Relaxed point defects in CsAgTe (Pmma)

Each is one defect in a periodic cell, named by the atoms that it adds and removes. Nearby atoms may have rearranged, and its site needn't be the most stable one. Unless it was free, the lattice is the bulk crystal's, which may come from another functional.

One Te vacancy (Ag16Cs16Te15, charge +2), relaxed in r2SCAN:
47
Lattice="0 10.6826 -7.8377 0 10.6826 7.8377 11.8905 0 -7.8377" pbc="T T T"
Cs 7.42 7.976 -10.236
Cs 7.42 13.385 -10.237
Te 10.405 10.676 -10.058
Te 10.396 5.329 -10.03
Te 4.465 10.682 -10.036
Te 10.4 16.033 -10.025
Ag 2.86 10.692 -7.945
Ag 8.915 10.678 -7.852
Ag 11.877 10.68 -7.851
Ag 11.875 5.213 -7.835
Ag 5.953 5.339 -7.834
Ag 8.906 5.335 -7.839
Ag 5.916 10.681 -7.823
Ag 5.955 16.022 -7.833
Ag 8.906 16.02 -7.837
Ag 11.876 16.144 -7.828
Te 7.43 10.679 -5.651
Te 7.431 5.34 -5.634
Te 7.431 16.02 -5.631
Cs 10.403 7.959 -5.463
Cs 10.404 13.399 -5.463
Cs 10.287 2.72 -5.33
Cs 4.569 7.959 -5.332
Cs 4.572 13.406 -5.332
Cs 10.286 18.641 -5.334
Cs 1.489 2.756 -2.601
Cs 1.486 18.612 -2.593
Cs 7.442 7.984 -2.396
Cs 7.441 13.38 -2.398
Te 4.47 5.334 -2.186
Cs 1.483 7.925 -2.214
Te 4.445 10.682 -2.223
Te 10.405 10.683 -2.191
Cs 1.483 13.437 -2.214
Te 4.469 16.031 -2.187
Ag 2.984 5.214 0.006
Ag 2.977 10.681 -0.014
Ag 5.939 10.682 -0.02
Ag 8.959 10.683 0.027
Ag 2.985 16.147 0.007
Te 1.481 5.117 2.183
Te 1.482 10.678 2.172
Te 7.418 10.68 2.182
Te 1.485 16.24 2.187
Cs 4.453 7.961 2.373
Cs 4.455 13.4 2.371
Ag 0.139 10.691 7.722

One Te vacancy (Ag16Cs16Te15, charge +1, atomic moments summing to 0.4 μB), relaxed in r2SCAN:
47
Lattice="0 10.6826 -7.8377 0 10.6826 7.8377 11.8905 0 -7.8377" pbc="T T T"
Cs 7.416 7.994 -10.247
Cs 7.416 13.369 -10.247
Te 4.486 10.682 -10.056
Te 10.412 10.681 -10.068
Te 10.399 5.321 -10.025
Te 10.4 16.041 -10.023
Ag 2.845 10.688 -7.965
Ag 8.913 10.681 -7.862
Ag 11.878 10.68 -7.856
Ag 11.877 5.211 -7.824
Ag 5.952 5.34 -7.83
Ag 8.908 5.336 -7.834
Ag 5.906 10.682 -7.825
Ag 5.953 16.021 -7.83
Ag 8.909 16.023 -7.832
Ag 11.878 16.145 -7.822
Te 7.43 10.679 -5.659
Te 7.432 5.338 -5.627
Te 7.431 16.02 -5.625
Cs 10.313 2.695 -5.352
Cs 4.543 7.983 -5.352
Cs 10.404 7.975 -5.439
Cs 4.543 13.379 -5.351
Cs 10.403 13.383 -5.438
Cs 10.313 18.667 -5.354
Cs 1.489 2.709 -2.566
Cs 1.487 18.657 -2.559
Cs 7.446 7.999 -2.406
Cs 7.445 13.363 -2.407
Te 4.467 5.328 -2.184
Cs 1.483 7.918 -2.223
Te 4.44 10.68 -2.233
Te 10.389 10.683 -2.203
Cs 1.483 13.443 -2.224
Te 4.465 16.036 -2.184
Ag 2.982 5.216 0.013
Ag 2.976 10.679 -0.02
Ag 5.939 10.679 -0.027
Ag 8.961 10.682 0.021
Ag 2.982 16.151 0.014
Te 1.484 5.162 2.201
Te 1.482 10.68 2.169
Te 7.42 10.679 2.175
Te 1.485 16.198 2.203
Cs 4.454 7.977 2.398
Cs 4.455 13.383 2.396
Ag 0.152 10.689 7.714

One Ag vacancy (Ag15Cs16Te16, charge -1), relaxed in r2SCAN:
47
Lattice="0 10.6826 -7.8377 0 10.6826 7.8377 11.8905 0 -7.8377" pbc="T T T"
Cs 7.502 8.01 -10.378
Cs 7.503 13.359 -10.379
Te 4.496 10.684 -10.072
Te 10.447 10.684 -10.074
Te 10.419 5.358 -10.043
Te 10.419 16.012 -10.04
Ag 6.009 10.685 -7.896
Ag 8.944 10.684 -7.886
Ag 5.946 5.345 -7.839
Ag 8.93 5.347 -7.845
Ag 3.118 10.684 -7.786
Ag 8.929 16.023 -7.843
Cs 10.547 2.455 -5.735
Te 1.616 10.68 -5.654
Te 7.459 10.683 -5.685
Cs 10.544 18.911 -5.729
Te 7.45 5.295 -5.65
Te 7.448 16.075 -5.648
Cs 4.488 8.02 -5.387
Cs 4.487 13.346 -5.388
Cs 10.404 8.035 -5.302
Cs 10.402 13.334 -5.302
Cs 1.49 8.034 -2.542
Cs 7.405 8.021 -2.456
Cs 1.489 13.335 -2.542
Cs 7.405 13.35 -2.456
Te 4.442 5.295 -2.19
Te 4.438 10.686 -2.159
Te 10.276 10.686 -2.186
Te 4.441 16.074 -2.19
Cs 1.348 2.459 -2.117
Cs 1.345 18.912 -2.109
Ag 8.772 10.684 -0.057
Ag 2.961 5.345 0.005
Ag 5.945 5.343 0
Ag 0 5.411 -0.001
Ag 0.001 10.686 -0.005
Ag 2.948 10.685 0.036
Ag 0.001 15.953 0.001
Ag 2.962 16.021 0.006
Ag 5.883 10.686 0.055
Te 1.472 5.358 2.203
Te 1.448 10.688 2.225
Te 7.395 10.685 2.231
Te 1.473 16.009 2.204
Cs 4.388 8.011 2.536
Cs 4.391 13.358 2.535

One interstitial Te atom (Ag16Cs16Te17, charge -2), relaxed in r2SCAN:
49
Lattice="0 10.6826 -7.8377 0 10.6826 7.8377 11.8905 0 -7.8377" pbc="T T T"
Cs 7.426 8.01 -10.614
Te 10.398 5.295 -9.969
Te 4.447 10.719 -9.964
Te 10.399 10.723 -9.968
Te 10.478 16.069 -10.044
Cs 7.421 13.302 -9.913
Ag 8.927 16.204 -7.91
Ag 0.034 10.653 -7.819
Ag 11.823 5.276 -7.748
Ag 5.977 5.542 -7.689
Ag 8.869 5.535 -7.691
Ag 5.977 10.485 -7.689
Ag 8.869 10.492 -7.691
Ag 3.024 10.742 -7.741
Ag 11.823 10.747 -7.747
Te 7.432 8.01 -7.174
Te 7.421 16.174 -5.74
Te 1.471 10.703 -5.587
Te 7.421 4.553 -5.509
Te 7.421 11.465 -5.508
Cs 10.394 2.524 -5.31
Cs 4.251 8.011 -5.298
Cs 10.598 8.012 -5.295
Cs 4.455 13.497 -5.315
Cs 10.392 13.494 -5.312
Cs 10.452 18.693 -5.332
Cs 7.428 8.01 -3.019
Cs 1.481 2.67 -2.421
Cs 1.482 13.351 -2.421
Cs 1.354 8.01 -2.335
Cs 1.6 18.693 -2.338
Te 4.37 5.394 -2.207
Te 4.372 10.625 -2.208
Te 10.478 10.634 -2.204
Cs 7.42 13.402 -2.075
Te 4.445 15.984 -2.127
Ag 5.925 5.529 -0.078
Ag 5.925 10.493 -0.077
Ag 8.927 10.501 -0.071
Ag 2.926 5.373 0.018
Ag 2.927 10.649 0.017
Ag 0.035 16.049 0.016
Ag 3.024 15.965 0.096
Te 7.421 10.527 2.1
Te 1.483 5.319 2.245
Te 1.484 10.702 2.244
Te 1.47 16.001 2.249
Cs 4.394 8.01 2.51
Cs 4.451 13.205 2.523

One interstitial Te atom (Ag16Cs16Te17, charge -1, atomic moments summing to 0.6 μB), relaxed in r2SCAN:
49
Lattice="0 10.6826 -7.8377 0 10.6826 7.8377 11.8905 0 -7.8377" pbc="T T T"
Cs 7.426 8.011 -10.586
Te 10.392 5.338 -9.981
Te 4.453 10.678 -9.98
Te 10.392 10.684 -9.98
Te 10.451 16.052 -10.042
Cs 7.423 13.301 -9.91
Ag 8.923 16.173 -7.887
Ag 11.844 5.297 -7.771
Ag 0.016 10.671 -7.824
Ag 3.002 10.722 -7.77
Ag 11.845 10.724 -7.771
Ag 5.953 5.575 -7.733
Ag 8.89 5.575 -7.738
Ag 5.954 10.448 -7.734
Ag 8.89 10.448 -7.737
Te 7.427 8.01 -6.969
Te 7.424 16.125 -5.709
Te 7.424 4.672 -5.605
Te 1.469 10.717 -5.604
Te 7.423 11.347 -5.603
Cs 10.449 18.693 -5.359
Cs 10.406 2.547 -5.32
Cs 4.441 13.476 -5.321
Cs 10.405 13.473 -5.32
Cs 4.198 8.011 -5.235
Cs 10.651 8.011 -5.231
Cs 7.425 8.01 -2.893
Cs 1.481 2.67 -2.408
Cs 1.481 13.351 -2.408
Cs 1.372 8.011 -2.325
Cs 1.585 18.694 -2.323
Te 4.4 5.372 -2.206
Te 4.4 10.648 -2.205
Te 10.452 10.652 -2.203
Cs 7.423 13.403 -2.07
Te 4.453 16.025 -2.142
Ag 5.926 5.494 -0.051
Ag 5.927 10.526 -0.051
Ag 2.942 5.361 0.01
Ag 8.924 10.531 -0.049
Ag 2.943 10.661 0.011
Ag 0.014 16.031 0.013
Ag 3 15.981 0.067
Te 7.424 10.579 2.128
Te 1.489 5.3 2.231
Te 1.489 10.719 2.231
Te 1.468 15.988 2.233
Cs 4.397 8.01 2.481
Cs 4.44 13.228 2.516

One interstitial Cs atom (Ag16Cs17Te16, charge +1), loosely relaxed in r2SCAN:
49
Lattice="0 10.6826 -7.8377 0 10.6826 7.8377 11.8905 0 -7.8377" pbc="T T T"
Cs 7.418 13.309 -10.404
Cs 7.43 8.01 -10.278
Te 10.514 5.368 -10.181
Te 4.35 10.643 -10.181
Te 10.513 10.653 -10.172
Te 10.243 16.033 -10.045
Ag 8.97 5.228 -8.052
Ag 2.878 10.729 -7.983
Ag 5.883 10.787 -8.043
Ag 8.968 10.788 -8.044
Ag 11.81 16.027 -7.896
Ag 8.928 15.601 -7.771
Ag 5.941 15.696 -7.777
Cs 4.28 8.009 -5.985
Te 7.428 5.146 -5.922
Cs 10.516 8.01 -5.905
Te 7.425 10.86 -5.914
Te 1.466 10.704 -5.735
Te 7.436 15.852 -5.572
Cs 10.488 2.756 -5.352
Cs 4.375 13.285 -5.377
Cs 10.485 13.265 -5.354
Cs 10.554 18.694 -5.243
Cs 7.335 8.002 -3.57
Cs 7.417 13.391 -2.572
Cs 1.485 2.67 -2.458
Cs 1.699 8.011 -2.5
Cs 1.487 13.347 -2.457
Cs 1.28 18.694 -2.547
Te 4.35 16.061 -2.349
Te 4.602 5.358 -2.207
Te 4.602 10.66 -2.199
Te 10.243 10.667 -2.2
Ag 5.884 15.912 -0.213
Ag 2.878 15.974 -0.151
Ag 0.077 5.308 -0.132
Ag 3.039 5.343 -0.055
Cs 7.614 8.015 -0.133
Ag 0.079 10.714 -0.126
Ag 11.81 10.678 -0.052
Ag 3.039 10.679 -0.047
Ag 5.941 11.013 0.067
Ag 8.929 11.109 0.072
Te 1.503 5.338 2.106
Te 1.502 10.685 2.115
Te 1.465 15.997 2.098
Te 7.437 10.85 2.27
Cs 4.356 8.011 2.528
Cs 4.375 13.42 2.463

One interstitial Ag atom (Ag17Cs16Te16, charge +1), relaxed in r2SCAN:
49
Lattice="0 10.6826 -7.8377 0 10.6826 7.8377 11.8905 0 -7.8377" pbc="T T T"
Cs 7.42 8.011 -10.59
Cs 7.425 13.231 -10.102
Te 10.402 5.397 -10.01
Te 4.446 10.626 -9.999
Te 10.403 10.624 -10.009
Te 10.378 15.981 -10.038
Ag 11.858 0.062 -7.839
Ag 5.924 5.642 -7.828
Ag 8.934 5.648 -7.831
Ag 5.924 10.379 -7.827
Ag 8.935 10.373 -7.83
Ag 2.957 10.708 -7.799
Ag 5.94 15.972 -7.838
Ag 8.903 15.978 -7.834
Ag 11.857 15.959 -7.838
Ag 7.433 8.011 -6.571
Te 7.43 5.475 -5.627
Te 7.431 10.547 -5.627
Te 1.429 10.739 -5.629
Te 7.419 15.936 -5.639
Cs 10.434 18.694 -5.454
Cs 10.388 2.702 -5.372
Cs 4.454 13.319 -5.369
Cs 10.388 13.321 -5.37
Cs 4.107 8.01 -5.147
Cs 10.747 8.011 -5.124
Cs 1.477 2.668 -2.429
Cs 1.476 13.353 -2.428
Cs 1.431 8.011 -2.254
Cs 7.419 8.011 -2.334
Cs 7.424 13.472 -2.269
Te 4.466 5.303 -2.205
Te 4.465 10.717 -2.202
Te 10.377 10.722 -2.2
Te 4.445 16.077 -2.162
Cs 1.53 18.693 -2.233
Ag 0.003 5.329 0.025
Ag 2.986 5.27 -0.005
Ag 0.003 10.694 0.027
Ag 2.985 10.749 -0.003
Ag 5.938 10.729 0.002
Ag 8.902 10.728 0.003
Ag 2.956 15.995 0.038
Te 1.519 5.279 2.203
Te 1.519 10.743 2.205
Te 7.42 10.768 2.199
Te 1.431 15.966 2.209
Cs 4.4 8.011 2.379
Cs 4.457 13.385 2.469

Te in place of one Cs atom (Ag16Cs15Te17, charge +1), relaxed in r2SCAN:
48
Lattice="0 10.6826 -7.8377 0 10.6826 7.8377 11.8905 0 -7.8377" pbc="T T T"
Cs 7.24 13.346 -10.475
Cs 7.33 8.017 -10.261
Te 10.368 5.511 -10.085
Te 4.457 10.674 -10.098
Te 10.509 15.619 -10.052
Te 10.509 11.072 -10.043
Ag 2.978 10.617 -7.897
Ag 5.933 10.796 -7.893
Ag 5.937 15.9 -7.897
Ag 5.997 5.328 -7.791
Ag 8.944 5.394 -7.845
Ag 8.973 10.94 -7.842
Ag 8.977 15.756 -7.848
Te 1.468 10.508 -5.726
Te 7.433 10.766 -5.716
Te 7.44 15.933 -5.722
Cs 10.653 2.667 -5.557
Te 7.517 5.325 -5.608
Cs 4.522 8.006 -5.519
Cs 10.384 8.102 -5.485
Cs 10.387 18.595 -5.494
Cs 10.483 13.347 -5.176
Cs 4.017 13.352 -4.975
Cs 1.593 8.077 -2.497
Cs 7.435 13.352 -2.452
Cs 1.591 18.621 -2.492
Cs 7.324 8.007 -2.415
Cs 1.509 2.668 -2.335
Te 4.46 5.341 -2.264
Te 10.368 10.509 -2.245
Te 4.502 10.679 -2.139
Te 4.506 16.027 -2.143
Te 0.281 13.348 -1.735
Ag 2.98 5.404 -0.063
Ag 0.005 5.523 -0.09
Ag 0.005 21.184 -0.087
Ag 8.943 10.625 -0.006
Ag 5.994 10.696 0.049
Ag 2.974 10.769 0.01
Ag 2.979 15.933 0.005
Ag 0.054 10.853 0.077
Ag 0.056 15.828 0.069
Te 1.469 5.512 2.108
Te 1.524 10.663 2.25
Te 7.515 10.686 2.23
Te 1.525 16.037 2.242
Cs 4.522 8.01 2.318
Cs 4.428 13.351 2.353

Te in place of one Cs atom (Ag16Cs15Te17, charge -1), relaxed in r2SCAN:
48
Lattice="0 10.6826 -7.8377 0 10.6826 7.8377 11.8905 0 -7.8377" pbc="T T T"
Cs 7.384 7.984 -10.404
Cs 7.419 13.329 -10.357
Te 10.429 5.374 -10.177
Te 4.472 10.711 -10.041
Te 10.421 16.389 -10.016
Te 10.425 10.136 -9.736
Te 10.964 13.216 -9.315
Ag 6.041 5.38 -7.878
Ag 9.004 5.353 -7.935
Ag 2.961 10.666 -7.857
Ag 8.886 16.056 -7.881
Ag 5.872 10.779 -7.785
Ag 8.783 10.555 -7.71
Te 7.572 5.345 -5.707
Te 1.475 10.543 -5.667
Te 7.374 15.941 -5.695
Cs 10.496 8.15 -5.551
Cs 10.466 18.545 -5.586
Cs 4.489 7.937 -5.497
Te 7.285 10.773 -5.54
Cs 10.692 2.726 -5.267
Cs 10.382 13.333 -5.328
Cs 4.075 13.354 -4.985
Cs 1.524 2.689 -2.508
Cs 1.641 8.042 -2.495
Cs 7.433 8.056 -2.528
Cs 1.579 18.686 -2.467
Cs 7.446 13.375 -2.441
Te 4.519 5.322 -2.325
Te 10.429 10.706 -2.231
Te 4.544 16.087 -2.222
Te 4.579 10.648 -2.112
Ag 0.045 5.418 -0.161
Ag 5.933 5.261 -0.074
Ag 3.018 5.365 -0.135
Ag 0.101 15.596 -0.123
Ag 3.018 15.908 -0.075
Ag 9.003 10.718 0.01
Ag 0.197 11.073 0.036
Ag 6.076 10.66 0.067
Ag 3.08 10.773 0.054
Te 1.516 5.503 2.036
Te 1.534 15.943 2.128
Te 1.619 10.735 2.281
Te 7.588 10.698 2.253
Cs 4.514 8.039 2.37
Cs 4.559 13.379 2.359
Ag 0.027 10.654 7.799

Te in place of one Cs atom (Ag16Cs15Te17, charge -3), relaxed in r2SCAN:
48
Lattice="0 10.6826 -7.8377 0 10.6826 7.8377 11.8905 0 -7.8377" pbc="T T T"
Cs 11.045 13.345 -12.377
Cs 7.43 8.013 -10.497
Cs 7.452 13.348 -10.363
Te 10.413 5.301 -10.103
Te 4.45 10.71 -10.1
Te 10.157 10.404 -10.02
Te 10.15 16.293 -10.017
Ag 8.977 5.277 -7.855
Ag 2.966 10.654 -7.908
Ag 6.041 5.388 -7.789
Ag 8.811 10.641 -7.793
Ag 5.881 10.744 -7.849
Ag 8.82 16.061 -7.782
Te 1.485 10.472 -5.726
Te 7.556 5.281 -5.617
Cs 10.482 8.197 -5.55
Te 7.308 10.752 -5.613
Te 7.308 15.957 -5.608
Cs 4.388 7.838 -5.52
Cs 10.432 13.351 -5.511
Cs 10.474 18.516 -5.529
Cs 3.838 13.348 -4.565
Cs 7.448 8.001 -2.658
Cs 1.489 2.664 -2.645
Cs 7.413 13.352 -2.513
Te 4.454 5.299 -2.261
Te 10.416 10.71 -2.266
Cs 1.487 8.258 -2.221
Te 4.71 10.406 -2.198
Te 4.717 16.293 -2.193
Cs 1.485 18.435 -2.236
Te 1.512 13.37 -1.518
Ag 0.039 11.247 -0.279
Ag 2.956 11.225 -0.266
Ag 0.03 15.487 -0.255
Ag 2.957 15.51 -0.249
Ag 0.004 5.358 -0.072
Ag 2.968 5.356 -0.071
Ag 5.886 5.274 -0.01
Ag 6.042 10.639 0.038
Ag 8.978 10.741 -0.019
Te 1.488 10.649 2.031
Te 1.488 16.065 2.048
Te 1.484 5.541 2.11
Te 7.551 10.746 2.215
Cs 4.384 8.189 2.3
Cs 4.43 13.356 2.318
Ag 0.002 10.653 7.768

Te in place of one Cs atom (Ag16Cs15Te17, charge -2, atomic moments summing to 0.6 μB), loosely relaxed in r2SCAN:
48
Lattice="0 10.6826 -7.8377 0 10.6826 7.8377 11.8905 0 -7.8377" pbc="T T T"
Cs 10.976 13.408 -12.482
Cs 7.339 13.362 -10.539
Cs 7.368 7.92 -10.405
Te 10.431 5.261 -10.126
Te 4.523 10.693 -10.082
Te 10.39 16.694 -10.046
Te 10.42 9.683 -9.665
Te 10.549 13.259 -8.679
Ag 8.991 5.233 -7.901
Ag 3.028 10.673 -7.892
Ag 5.98 10.793 -7.859
Ag 8.969 15.708 -7.926
Ag 8.94 11.016 -7.788
Cs 10.418 8.157 -5.779
Te 7.509 5.318 -5.715
Te 1.559 10.559 -5.69
Te 7.4 15.925 -5.719
Cs 10.42 18.535 -5.689
Te 7.345 10.797 -5.597
Cs 4.541 7.973 -5.538
Cs 10.453 13.345 -5.112
Cs 4.226 13.358 -5.082
Cs 1.65 7.97 -2.58
Cs 1.589 2.671 -2.507
Cs 7.445 8.123 -2.524
Cs 7.404 13.357 -2.493
Cs 1.542 18.745 -2.53
Te 4.547 5.337 -2.348
Te 4.503 16.076 -2.254
Te 4.522 10.647 -2.154
Te 10.427 10.767 -2.18
Ag 0.062 5.336 -0.126
Ag 6.004 5.261 -0.12
Ag 3.061 5.356 -0.149
Ag 0.035 15.699 -0.146
Ag 2.963 15.979 -0.117
Ag 6.002 16.03 -0.066
Ag 0.045 0.044 -0.009
Ag 3.001 10.725 0.002
Ag 6.024 10.68 0.029
Ag 8.988 10.817 0.045
Ag 0.094 10.978 0.018
Te 1.575 5.49 2.034
Te 1.534 15.995 2.111
Te 7.512 10.701 2.232
Cs 4.527 8.026 2.337
Te 1.609 10.722 2.263
Cs 4.452 13.384 2.285

Cs in place of one Te atom (Ag16Cs17Te15, charge +1), relaxed in r2SCAN:
48
Lattice="0 10.6826 -7.8377 0 10.6826 7.8377 11.8905 0 -7.8377" pbc="T T T"
Cs 7.421 7.985 -10.277
Te 10.437 10.683 -10.259
Cs 7.425 13.377 -10.283
Te 4.571 10.683 -10.233
Te 10.398 5.286 -9.963
Te 10.399 16.078 -9.957
Ag 2.818 10.699 -8.113
Ag 5.926 10.684 -7.981
Ag 8.961 10.682 -8.032
Ag 11.889 10.685 -8.035
Ag 5.968 5.315 -7.786
Ag 8.901 5.357 -7.786
Ag 5.965 16.042 -7.788
Ag 8.897 15.997 -7.783
Ag 11.861 5.085 -7.748
Ag 11.863 16.28 -7.744
Te 7.49 10.681 -5.838
Te 7.435 5.333 -5.57
Te 7.426 16.019 -5.57
Cs 10.192 2.663 -5.507
Cs 4.689 8.001 -5.496
Cs 4.666 13.352 -5.503
Cs 10.169 18.688 -5.499
Cs 10.429 7.995 -5.4
Cs 10.427 13.37 -5.403
Cs 1.487 10.62 -4.71
Cs 1.489 2.611 -2.524
Cs 1.489 18.765 -2.508
Cs 7.442 7.989 -2.439
Te 4.419 10.683 -2.42
Te 10.299 10.684 -2.38
Cs 7.437 13.373 -2.445
Te 4.467 5.287 -2.125
Te 4.466 16.077 -2.119
Cs 1.484 7.693 -1.957
Cs 1.484 13.668 -1.993
Ag 2.97 10.686 -0.192
Ag 5.897 10.681 -0.195
Ag 8.931 10.682 -0.135
Ag 3 5.087 0.088
Ag 2.998 16.28 0.092
Te 1.482 10.684 1.993
Te 7.363 10.68 2.002
Te 1.485 5.015 2.27
Te 1.485 16.38 2.276
Cs 4.43 7.995 2.435
Cs 4.433 13.368 2.431
Ag 0.175 10.7 7.563

Cs in place of one Te atom (Ag16Cs17Te15, charge +3), relaxed in r2SCAN:
48
Lattice="0 10.6826 -7.8377 0 10.6826 7.8377 11.8905 0 -7.8377" pbc="T T T"
Cs 7.416 7.955 -10.186
Te 4.528 10.683 -10.183
Te 10.458 10.683 -10.201
Cs 7.416 13.41 -10.186
Te 10.387 5.265 -9.959
Te 10.386 16.1 -9.959
Ag 2.868 10.681 -8.14
Ag 8.978 10.682 -7.982
Ag 11.888 10.683 -7.964
Ag 5.924 10.682 -7.927
Ag 11.841 4.936 -7.762
Ag 8.898 5.306 -7.775
Ag 5.959 5.375 -7.778
Ag 5.959 15.99 -7.778
Ag 8.898 16.06 -7.776
Ag 11.841 16.429 -7.763
Te 7.499 10.682 -5.797
Te 7.424 5.342 -5.57
Te 7.424 16.023 -5.57
Cs 10.41 7.928 -5.484
Cs 10.41 13.438 -5.484
Cs 10.097 2.715 -5.3
Cs 4.756 7.96 -5.296
Cs 4.756 13.406 -5.296
Cs 10.098 18.65 -5.3
Cs 1.475 10.685 -4.7
Cs 1.485 2.734 -2.686
Cs 1.485 18.63 -2.686
Te 4.385 10.682 -2.372
Cs 7.436 7.962 -2.345
Te 10.328 10.683 -2.342
Cs 7.436 13.403 -2.345
Te 4.466 5.272 -2.118
Te 4.466 16.093 -2.118
Cs 1.477 7.683 -1.849
Cs 1.477 13.682 -1.848
Ag 5.863 10.682 -0.152
Ag 2.957 10.683 -0.133
Ag 8.946 10.683 -0.081
Ag 3.009 4.945 0.078
Ag 3.01 16.42 0.079
Te 7.342 10.682 2.032
Te 1.482 10.683 2.061
Te 1.477 4.711 2.225
Te 1.478 16.654 2.225
Cs 4.44 7.928 2.347
Cs 4.44 13.437 2.347
Ag 0.142 10.685 7.501

Cs in place of one Te atom (Ag16Cs17Te15, charge +2, atomic moments summing to 0.5 μB), relaxed in r2SCAN:
48
Lattice="0 10.6826 -7.8377 0 10.6826 7.8377 11.8905 0 -7.8377" pbc="T T T"
Te 10.45 10.676 -10.273
Cs 7.4 7.953 -10.207
Te 4.548 10.683 -10.244
Cs 7.405 13.408 -10.217
Te 10.385 5.283 -9.954
Te 10.39 16.08 -9.944
Ag 2.857 10.701 -8.212
Ag 5.926 10.685 -7.981
Ag 8.983 10.681 -8.043
Ag 11.853 4.992 -7.753
Ag 5.969 5.339 -7.769
Ag 8.898 5.33 -7.772
Ag 5.965 16.014 -7.771
Ag 8.895 16.024 -7.767
Ag 11.859 16.379 -7.747
Te 7.501 10.684 -5.853
Te 7.437 5.332 -5.554
Te 7.426 16.015 -5.554
Cs 10.417 7.961 -5.486
Cs 10.415 13.403 -5.491
Cs 10.123 2.704 -5.354
Cs 4.731 13.391 -5.353
Cs 10.098 18.652 -5.351
Cs 4.757 7.965 -5.349
Cs 1.483 10.598 -4.766
Cs 1.489 2.738 -2.684
Cs 1.49 18.64 -2.668
Cs 7.463 7.96 -2.366
Te 4.401 10.681 -2.441
Te 10.33 10.683 -2.377
Cs 7.457 13.4 -2.377
Te 4.474 5.285 -2.112
Te 4.47 16.076 -2.105
Cs 1.484 13.671 -1.954
Cs 1.483 7.687 -1.909
Ag 0.008 10.686 -0.208
Ag 2.958 10.686 -0.208
Ag 5.871 10.681 -0.213
Ag 8.941 10.684 -0.125
Ag 3.004 4.994 0.087
Ag 3.002 16.376 0.093
Te 1.482 10.684 1.989
Te 7.343 10.684 1.983
Te 1.482 4.835 2.253
Cs 4.441 7.958 2.347
Cs 4.443 13.405 2.343
Te 1.484 16.582 2.26
Ag 0.171 10.7 7.456

Ag in place of one Te atom (Ag17Cs16Te15, charge -3), loosely relaxed in r2SCAN:
48
Lattice="0 10.6826 -7.8377 0 10.6826 7.8377 11.8905 0 -7.8377" pbc="T T T"
Te 4.628 10.683 -10.433
Cs 7.451 8.061 -10.263
Cs 7.452 13.306 -10.264
Te 10.472 10.681 -10.083
Te 10.401 5.31 -10.034
Te 10.397 16.049 -10.03
Ag 5.694 10.683 -7.946
Ag 8.849 10.683 -7.944
Ag 8.926 5.337 -7.824
Ag 5.95 5.396 -7.825
Ag 0.116 10.676 -7.782
Ag 11.811 10.687 -7.806
Ag 5.952 15.965 -7.822
Ag 8.927 16.015 -7.817
Ag 2.896 10.675 -7.727
Te 7.33 10.682 -5.778
Te 7.439 5.382 -5.624
Te 7.438 15.973 -5.62
Cs 10.512 2.603 -5.384
Cs 10.364 8.09 -5.372
Cs 4.276 8.152 -5.422
Cs 4.279 13.22 -5.42
Cs 10.358 13.273 -5.372
Cs 10.509 18.762 -5.388
Ag 1.375 10.676 -5.334
Cs 7.42 8.052 -2.479
Cs 7.417 13.304 -2.48
Cs 1.506 8.039 -2.398
Te 10.268 10.681 -2.362
Cs 1.503 13.323 -2.397
Cs 1.537 2.484 -2.333
Cs 1.538 18.878 -2.333
Te 4.463 5.353 -2.183
Te 4.496 10.685 -2.196
Te 4.46 16.003 -2.184
Ag 0.001 5.341 -0.001
Ag 2.958 5.329 0.01
Ag 3.003 10.683 -0.001
Ag 6.07 10.682 -0.047
Ag 9.117 10.677 0.035
Ag 0.001 16.011 0.002
Ag 2.957 16.026 0.009
Te 1.467 5.383 2.22
Te 1.492 10.686 2.166
Te 7.523 10.679 2.166
Te 1.468 15.979 2.222
Cs 4.488 8.003 2.402
Cs 4.49 13.354 2.401
